Relaxed structures: Zn0.3125Cd0.6875Se/Zn0.125Mg0.875Se on Zn0.375Cd0.625Se(001)

Each layer is strained to the substrate's lattice, and an alloy is one quasirandom cell.

Bulk Zn0.125Mg0.875Se, strained in its (001) plane (14 Mg, 16 Se and 2 Zn atoms), relaxed in r2SCAN+rVV10:
32
Lattice="8.4004 0 0 0 8.4004 0 0 0 11.6671" pbc="T T T"
Mg 4.218 0.021 0.751
Zn 8.399 0.01 0.75
Mg 4.215 4.181 0.753
Mg 8.383 4.177 0.755
Se 2.045 0.002 2.142
Se 6.369 0.054 2.187
Se 6.299 4.136 2.244
Se 2.099 4.202 2.188
Mg 2.093 2.096 3.625
Zn 6.325 2.079 3.617
Mg 2.089 6.31 3.632
Mg 6.307 6.305 3.635
Se 4.271 2.091 5.02
Se 8.342 2.109 5.048
Se 4.199 6.305 5.085
Se 8.396 6.306 5.101
Mg 4.218 0.017 6.533
Mg 8.376 0.021 6.538
Mg 4.219 4.182 6.533
Mg 8.373 4.199 6.545
Se 2.098 0.005 7.991
Se 2.093 4.199 8.008
Se 6.299 4.204 8.048
Se 6.296 8.395 8.028
Mg 2.09 2.092 9.478
Mg 6.306 2.088 9.5
Mg 2.093 6.313 9.497
Mg 6.305 6.31 9.524
Se 4.194 2.102 10.937
Se 0.002 2.035 10.988
Se 4.2 6.301 10.974
Se 8.397 6.355 11.019

A superlattice of the two layers (15 Cd, 20 Mg, 48 Se and 13 Zn atoms), relaxed in r2SCAN:
96
Lattice="8.4004 0 0 0 8.4004 0 0 0 35.5209" pbc="T T T"
Cd 4.253 4.173 0.622
Zn 4.252 0.045 0.66
Zn 8.348 0.036 0.68
Zn 8.342 4.163 0.679
Se 2.107 0.027 1.932
Se 2.001 4.19 2.013
Se 6.294 0.099 2.102
Se 6.393 4.099 2.184
Cd 2.085 6.333 3.547
Cd 2.095 2.083 3.591
Zn 6.32 2.076 3.601
Cd 6.311 6.322 3.644
Se 4.308 2.1 5.05
Se 8.303 2.088 5.072
Se 0.038 6.299 5.21
Se 4.159 6.298 5.188
Cd 0.021 0.042 6.737
Cd 4.174 0.047 6.731
Cd 0.021 4.146 6.745
Cd 4.178 4.151 6.738
Se 6.303 0.003 8.286
Se 6.299 4.201 8.311
Se 2.09 0.115 8.384
Se 2.1 4.076 8.407
Zn 2.077 2.08 9.877
Cd 6.325 2.089 9.889
Cd 2.074 6.307 9.878
Cd 6.33 6.316 9.884
Se 4.089 2.009 11.31
Se 0.11 2.107 11.396
Se 4.21 6.403 11.445
Se 8.392 6.294 11.532
Zn 0.009 0.044 12.797
Zn 4.196 0.05 12.797
Zn 0.008 4.156 12.82
Cd 4.203 4.162 12.852
Se 2.1 0.004 14.126
Se 6.306 0.136 14.153
Se 6.43 4.079 14.295
Se 1.977 4.209 14.271
Zn 6.343 2.059 15.723
Cd 6.339 6.355 15.68
Cd 2.064 2.054 15.785
Cd 2.054 6.36 15.8
Se 4.331 2.093 17.165
Se 8.274 2.01 17.276
Se 4.235 6.305 17.294
Se 8.354 6.376 17.405
Mg 4.241 0.039 18.699
Mg 4.248 4.159 18.692
Mg 8.36 4.155 18.719
Zn 8.348 0.033 18.771
Se 2.055 0.024 20.088
Se 2.111 4.179 20.115
Se 6.338 0.06 20.217
Se 6.298 4.129 20.241
Mg 2.094 2.096 21.604
Zn 6.317 2.087 21.649
Mg 2.093 6.305 21.563
Mg 6.313 6.297 21.634
Se 4.251 2.093 23.039
Se 8.359 2.1 23.056
Se 0.022 6.297 23.082
Se 4.185 6.3 23.066
Mg 4.212 0.001 24.538
Mg 8.396 0.001 24.546
Mg 4.213 4.192 24.545
Mg 8.396 4.195 24.552
Se 2.106 0.002 26.016
Se 2.102 4.195 26.032
Se 6.308 4.201 26.046
Se 6.302 8.396 26.029
Mg 2.1 2.089 27.509
Mg 6.309 2.088 27.517
Mg 2.099 6.309 27.518
Mg 6.307 6.309 27.523
Se 0.008 2.055 29.006
Se 4.201 2.108 28.979
Se 4.207 6.294 28.997
Se 8.399 6.342 29.023
Zn 0 0.007 30.41
Mg 4.205 0.012 30.451
Mg 0.001 4.188 30.465
Mg 4.205 4.19 30.477
Se 2.022 8.389 31.836
Se 6.386 0.053 31.854
Se 2.096 4.217 31.943
Se 6.31 4.15 31.959
Mg 2.055 2.069 33.334
Zn 6.345 2.066 33.308
Mg 6.343 6.336 33.335
Mg 2.049 6.338 33.392
Se 4.272 1.98 34.657
Se 8.323 2.097 34.8
Se 4.224 6.434 34.756
Se 8.362 6.303 34.904
